Relaxed crystal structures

Sr2ZrSnO6 (P21/c), relaxed in r2SCAN:
{"group": "P2_1/c", "cell": {"a": 5.759, "b": 5.782, "c": 9.978, "beta": 125.22}, "sites": [["Sr", "4e", 0.2559, 0.0264, 0.7504], ["Zr", "2a", 0, 0, 0], ["Sn", "2d", 0.5, 0, 0.5], ["O", "4e", 0.1848, 0.0142, 0.2517], ["O", "4e", 0.2547, 0.7163, 0.0353], ["O", "4e", 0.3193, 0.2192, 0.0349]]}

Sr2ZrTiO6 (P21/c), relaxed in r2SCAN:
{"group": "P2_1/c", "cell": {"a": 5.683, "b": 5.672, "c": 9.81, "beta": 125.3}, "sites": [["Sr", "4e", 0.254, 0.0148, 0.7505], ["Zr", "2a", 0, 0, 0], ["Ti", "2d", 0.5, 0, 0.5], ["O", "4e", 0.2022, 0.0066, 0.2576], ["O", "4e", 0.2664, 0.7223, 0.0289], ["O", "4e", 0.3073, 0.2363, 0.029]]}

Sr2ThTiO6 (P21/c), relaxed in r2SCAN:
{"group": "P2_1/c", "cell": {"a": 5.847, "b": 5.928, "c": 10.109, "beta": 124.73}, "sites": [["Sr", "4e", 0.2616, 0.0386, 0.7507], ["Th", "2a", 0, 0, 0], ["Ti", "2d", 0.5, 0, 0.5], ["O", "4e", 0.1839, 0.0263, 0.2697], ["O", "4e", 0.2752, 0.6937, 0.0446], ["O", "4e", 0.3578, 0.228, 0.0478]]}

Sr2TaO3(BO3) (Cmcm), relaxed in r2SCAN:
{"group": "Cmcm", "cell": {"a": 9.697, "b": 7.805, "c": 7.352}, "sites": [["Sr", "8g", 0.3028, 0.1833, 0.25], ["Ta", "4a", 0, 0, 0], ["B", "4c", 0, 0.3374, 0.25], ["O", "4c", 0, 0.9029, 0.25], ["O", "4c", 0, 0.5071, 0.25], ["O", "8f", 0, 0.2411, 0.0909], ["O", "8e", 0.2016, 0, 0]]}

Sr2TaO3(BO3) (P21/m), relaxed in r2SCAN:
{"group": "P2_1/m", "cell": {"a": 5.848, "b": 7.315, "c": 6.636, "beta": 100.61}, "sites": [["Sr", "2e", 0.1041, 0.25, 0.5524], ["Sr", "2e", 0.5576, 0.25, 0.19], ["Ta", "2a", 0, 0, 0], ["B", "2e", 0.6258, 0.25, 0.7472], ["O", "2e", 0.1316, 0.25, -0.0128], ["O", "2e", 0.5259, 0.25, 0.5499], ["O", "4f", 0.0846, 0.5475, 0.7358], ["O", "4f", 0.322, 0.5891, 0.1386]]}
